Relaxed structures: In2SiS3

Sheets with different numbers of (010) layers were taken from layered In2SiS3, stacked as in the bulk. Indices refer to the conventional cell of the ordered crystal (P-1). Each sheet stands free in vacuum, and its atoms and in-plane lattice relaxed.

A sheet of In2SiS3 (P-1), 1 layer, relaxed in rVV10:
12
Lattice="6.4356 -0.1227 0 -0.3619 8.2958 0 0 0 17.5246" pbc="T T F"
In 0.148 7.779 6.645
S 3.642 0.408 7.236
In 4.763 3.85 7.325
S 2.136 5.392 7.595
Si 3.315 6.884 8.476
S 0.771 1.867 8.606
S 5.303 6.306 8.918
Si 2.758 1.289 9.048
S 3.938 2.781 9.93
In 1.31 4.323 10.2
S 2.432 7.765 10.289
In 5.926 0.394 10.88

A sheet of In2SiS3 (P-1), 2 layers, relaxed in rVV10:
24
Lattice="6.4514 -0.0558 0 -0.276 8.2835 0 0 0 23.3706" pbc="T T F"
In 0.026 7.918 6.593
S 3.426 0.555 7.219
In 4.586 3.864 7.302
S 2.026 5.48 7.435
Si 3.205 6.945 8.349
S 0.542 1.887 8.722
S 5.199 6.36 8.749
Si 2.553 1.335 9.084
S 3.719 2.832 10.002
In 1.118 4.397 10.123
S 2.343 7.74 10.22
In 5.769 0.332 10.971
In 4.96 5.189 12.399
In 3.16 1.18 13.247
S 1.659 6.12 13.151
S 0.558 2.744 13.368
Si 1.724 4.242 14.287
S 3.736 3.69 14.649
S 5.254 7.444 14.621
Si 0.797 6.915 15.021
S 2.252 0.096 15.936
In 6.143 1.656 16.068
S 0.852 5.021 16.152
In 3.975 5.942 16.777

A sheet of In2SiS3 (P-1), 3 layers, relaxed in rVV10:
36
Lattice="6.4605 -0.0358 0 -0.251 8.2801 0 0 0 29.2166" pbc="T T F"
In -0.034 8.031 6.569
S 3.341 0.653 7.196
In 4.529 3.949 7.281
S 1.984 5.561 7.39
Si 3.155 7.028 8.308
S 0.466 1.973 8.724
S 5.155 6.456 8.7
Si 2.477 1.414 9.074
S 3.651 2.898 10.002
In 1.051 4.495 10.103
S 2.289 7.803 10.187
In 5.689 0.431 10.95
In 4.793 5.276 12.349
S 1.467 6.22 13.135
In 2.97 1.217 13.207
S 0.397 2.807 13.233
Si 1.552 4.287 14.187
S 3.564 3.735 14.541
S 5.038 7.441 14.676
Si 0.59 6.925 15.03
S 1.996 0.125 15.984
In 5.882 1.679 16.01
S 0.674 4.992 16.081
In 3.809 5.901 16.867
In 3.164 2.465 18.267
S 6.313 3.373 19.03
In 1.09 6.717 19.114
S 5.201 -0.002 19.215
Si 6.376 1.483 20.143
S 1.927 0.959 20.492
S 3.447 4.72 20.516
Si 5.447 4.148 20.908
S 0.158 5.651 21.827
In 4.073 7.227 21.936
S 5.512 2.244 22.02
In 2.176 3.181 22.648
